Relaxed crystal structures

ZnBeTe2 (P-4m2), relaxed in HSEsol:
{"group": "P-4m2", "cell": {"a": 4.111, "c": 5.876}, "sites": [["Zn", "1a", 0, 0, 0], ["Be", "1c", 0.5, 0.5, 0.5], ["Te", "2g", 0, 0.5, 0.2716]]}

Zn16Be16OTe31 (Imm2), relaxed in HSEsol:
{"group": "Imm2", "cell": {"a": 16.397, "b": 16.42, "c": 11.781}, "sites": [["Zn", "4d", 0, 0.1292, 0], ["Zn", "4d", 0, 0.1444, 0.4783], ["Zn", "4d", 0, 0.375, 0.4969], ["Zn", "4d", 0, 0.3756, 0.9987], ["Zn", "8e", 0.2471, 0.3783, 0.0024], ["Zn", "8e", 0.248, 0.1243, 0.9964], ["Be", "4c", 0.0818, 0, 0.7515], ["Be", "4c", 0.1239, 0, 0.245], ["Be", "4c", 0.3716, 0, 0.7452], ["Be", "4c", 0.375, 0, 0.2481], ["Be", "8e", 0.1265, 0.2495, 0.7496], ["Be", "8e", 0.1261, 0.2511, 0.2483], ["O", "2a", 0, 0, 0.7023], ["Te", "2a", 0, 0, 0.1311], ["Te", "2b", 0, 0.5, 0.1346], ["Te", "2b", 0, 0.5, 0.6332], ["Te", "4c", 0.2427, 0, 0.6384], ["Te", "4c", 0.2498, 0, 0.1334], ["Te", "4d", 0, 0.2493, 0.6364], ["Te", "4d", 0, 0.2517, 0.1373], ["Te", "8e", 0.1227, 0.1253, 0.8619], ["Te", "8e", 0.1247, 0.3751, 0.8619], ["Te", "8e", 0.126, 0.3755, 0.3625], ["Te", "8e", 0.1287, 0.124, 0.3614], ["Te", "8e", 0.2498, 0.2498, 0.1324]]}

Zn16Be16Te31S (Imm2), relaxed in HSEsol:
{"group": "Imm2", "cell": {"a": 16.375, "b": 16.39, "c": 11.703}, "sites": [["Zn", "4d", 0, 0.125, 0], ["Zn", "4d", 0, 0.1261, 0.499], ["Zn", "4d", 0, 0.3746, 0.9994], ["Zn", "4d", 0, 0.3856, 0.5119], ["Zn", "8e", 0.2478, 0.3762, 0.9973], ["Zn", "8e", 0.2494, 0.1252, 0.0003], ["Be", "4c", 0.1251, 0, 0.7491], ["Be", "4c", 0.1271, 0, 0.2494], ["Be", "4c", 0.3753, 0, 0.7514], ["Be", "4c", 0.3885, 0, 0.2382], ["Be", "8e", 0.1241, 0.2512, 0.252], ["Be", "8e", 0.125, 0.2498, 0.7487], ["Te", "2a", 0, 0, 0.1359], ["Te", "2a", 0, 0, 0.6345], ["Te", "2b", 0, 0.5, 0.1355], ["Te", "4c", 0.2509, 0, 0.6356], ["Te", "4c", 0.2543, 0, 0.1354], ["Te", "4d", 0, 0.2502, 0.1362], ["Te", "4d", 0, 0.2525, 0.6343], ["Te", "8e", 0.1231, 0.3766, 0.3686], ["Te", "8e", 0.1228, 0.3765, 0.8593], ["Te", "8e", 0.1249, 0.1251, 0.8634], ["Te", "8e", 0.1256, 0.1251, 0.3638], ["Te", "8e", 0.2485, 0.2515, 0.1353], ["S", "2b", 0, 0.5, 0.6378]]}

ZnBeTe2 (P-4m2), no spin, relaxed in HSEsol:
{"group": "P-4m2", "cell": {"a": 4.11, "c": 5.881}, "sites": [["Zn", "1a", 0, 0, 0], ["Be", "1c", 0.5, 0.5, 0.5], ["Te", "2g", 0, 0.5, 0.2718]]}

HgZn16Be15Te32 (I-4m2), relaxed in HSEsol:
{"group": "I-4m2", "cell": {"a": 16.529, "c": 11.787}, "sites": [["Hg", "2a", 0, 0, 0], ["Zn", "8h", 0.1254, 0.6254, 0.25], ["Zn", "8h", 0.3752, 0.8752, 0.25], ["Zn", "16j", 0.127, 0.1273, 0.2548], ["Be", "2b", 0, 0, 0.5], ["Be", "4f", 0, 0.5, 0.0012], ["Be", "8g", 0.2483, 0.2483, 0], ["Be", "8i", 0.2506, 0, 0.5012], ["Be", "8i", 0.2543, 0, 0.9999], ["Te", "8i", 0.1249, 0, 0.614], ["Te", "8i", 0.1398, 0, 0.1278], ["Te", "8i", 0.3751, 0, 0.6155], ["Te", "8i", 0.3775, 0, 0.1141], ["Te", "16j", 0.1243, 0.2494, 0.115], ["Te", "16j", 0.1262, 0.252, 0.6112]]}

Zn15Be16SnTe32 (I-4m2), relaxed in HSEsol:
{"group": "I-4m2", "cell": {"a": 16.503, "c": 11.851}, "sites": [["Zn", "2a", 0, 0, 0], ["Zn", "4f", 0, 0.5, 0.0001], ["Zn", "8g", 0.2532, 0.2532, 0], ["Zn", "8i", 0.2511, 0, 0.0004], ["Zn", "8i", 0.2516, 0, 0.5006], ["Be", "8h", 0.1248, 0.6248, 0.25], ["Be", "8h", 0.3752, 0.8752, 0.25], ["Be", "16j", 0.1272, 0.1273, 0.7579], ["Sn", "2b", 0, 0, 0.5], ["Te", "8i", 0.1255, 0, 0.8669], ["Te", "8i", 0.1392, 0, 0.3444], ["Te", "8i", 0.3754, 0, 0.8641], ["Te", "8i", 0.376, 0, 0.3644], ["Te", "16j", 0.1241, 0.2488, 0.362], ["Te", "16j", 0.1272, 0.2528, 0.8686]]}

Zn15Be16SnTe32 (I-4m2), relaxed in HSE06:
{"group": "I-4m2", "cell": {"a": 16.638, "c": 11.994}, "sites": [["Zn", "2a", 0, 0, 0], ["Zn", "4f", 0, 0.5, 0], ["Zn", "8g", 0.2531, 0.2531, 0], ["Zn", "8i", 0.2511, 0, 0.0003], ["Zn", "8i", 0.2515, 0, 0.5004], ["Be", "8h", 0.1248, 0.6248, 0.25], ["Be", "8h", 0.3752, 0.8752, 0.25], ["Be", "16j", 0.1271, 0.1274, 0.7579], ["Sn", "2b", 0, 0, 0.5], ["Te", "8i", 0.1255, 0, 0.8663], ["Te", "8i", 0.1387, 0, 0.3441], ["Te", "8i", 0.3754, 0, 0.8634], ["Te", "8i", 0.376, 0, 0.3638], ["Te", "16j", 0.1241, 0.2488, 0.3615], ["Te", "16j", 0.1271, 0.2528, 0.868]]}

Zn16Be16Te31Se (Imm2), relaxed in HSEsol:
{"group": "Imm2", "cell": {"a": 16.404, "b": 16.412, "c": 11.721}, "sites": [["Zn", "4d", 0, 0.125, 0], ["Zn", "4d", 0, 0.1257, 0.4995], ["Zn", "4d", 0, 0.3748, 0.9997], ["Zn", "4d", 0, 0.3816, 0.5072], ["Zn", "8e", 0.2487, 0.3757, 0.9983], ["Zn", "8e", 0.2496, 0.1252, 0.0002], ["Be", "4c", 0.1251, 0, 0.7494], ["Be", "4c", 0.1263, 0, 0.2496], ["Be", "4c", 0.3751, 0, 0.7508], ["Be", "4c", 0.3829, 0, 0.243], ["Be", "8e", 0.1244, 0.2508, 0.2513], ["Be", "8e", 0.125, 0.2499, 0.7492], ["Te", "2a", 0, 0, 0.1359], ["Te", "2a", 0, 0, 0.635], ["Te", "2b", 0, 0.5, 0.1357], ["Te", "4c", 0.2505, 0, 0.6356], ["Te", "4c", 0.2526, 0, 0.1355], ["Te", "4d", 0, 0.2501, 0.1361], ["Te", "4d", 0, 0.2516, 0.6349], ["Te", "8e", 0.1239, 0.376, 0.3669], ["Te", "8e", 0.1237, 0.3759, 0.8612], ["Te", "8e", 0.1253, 0.125, 0.364], ["Te", "8e", 0.1249, 0.125, 0.8637], ["Te", "8e", 0.2491, 0.2509, 0.1355], ["Se", "2b", 0, 0.5, 0.6373]]}

CdZn15Be16Te32 (I-4m2), relaxed in HSEsol:
{"group": "I-4m2", "cell": {"a": 16.479, "c": 11.783}, "sites": [["Cd", "2a", 0, 0, 0], ["Zn", "2b", 0, 0, 0.5], ["Zn", "4f", 0, 0.5, 0.0004], ["Zn", "8g", 0.2488, 0.2488, 0], ["Zn", "8i", 0.2504, 0, 0.5002], ["Zn", "8i", 0.251, 0, 0.9997], ["Be", "8h", 0.125, 0.625, 0.25], ["Be", "8h", 0.3752, 0.8752, 0.25], ["Be", "16j", 0.1257, 0.1261, 0.747], ["Te", "8i", 0.1251, 0, 0.635], ["Te", "8i", 0.1307, 0, 0.1431], ["Te", "8i", 0.3751, 0, 0.636], ["Te", "8i", 0.3756, 0, 0.1357], ["Te", "16j", 0.1247, 0.2495, 0.1366], ["Te", "16j", 0.1258, 0.2512, 0.6339]]}

MgZn15Be16Te32 (I-4m2), relaxed in HSEsol:
{"group": "I-4m2", "cell": {"a": 16.468, "c": 11.788}, "sites": [["Mg", "2a", 0, 0, 0], ["Zn", "2b", 0, 0, 0.5], ["Zn", "4f", 0, 0.5, 0.0002], ["Zn", "8g", 0.2489, 0.2489, 0], ["Zn", "8i", 0.2504, 0, 0.4999], ["Zn", "8i", 0.2506, 0, 0], ["Be", "8h", 0.125, 0.625, 0.25], ["Be", "8h", 0.3751, 0.8751, 0.25], ["Be", "16j", 0.1257, 0.126, 0.7471], ["Te", "8i", 0.1252, 0, 0.6348], ["Te", "8i", 0.1292, 0, 0.1421], ["Te", "8i", 0.3755, 0, 0.1357], ["Te", "8i", 0.3751, 0, 0.6359], ["Te", "16j", 0.1247, 0.2496, 0.1365], ["Te", "16j", 0.1257, 0.2511, 0.6341]]}

CaZn15Be16Te32 (I-4m2), relaxed in HSEsol:
{"group": "I-4m2", "cell": {"a": 16.502, "c": 11.851}, "sites": [["Ca", "2a", 0, 0, 0], ["Zn", "2b", 0, 0, 0.5], ["Zn", "4f", 0, 0.5, 0.0003], ["Zn", "8g", 0.2469, 0.2469, 0], ["Zn", "8i", 0.2514, 0, 0.0001], ["Zn", "8i", 0.2511, 0, 0.4995], ["Be", "8h", 0.1249, 0.6249, 0.25], ["Be", "8h", 0.3752, 0.8752, 0.25], ["Be", "16j", 0.1269, 0.1275, 0.7423], ["Te", "8i", 0.1256, 0, 0.633], ["Te", "8i", 0.1369, 0, 0.1535], ["Te", "8i", 0.3754, 0, 0.636], ["Te", "8i", 0.3761, 0, 0.1357], ["Te", "16j", 0.1241, 0.2489, 0.1378], ["Te", "16j", 0.1272, 0.2528, 0.6313]]}
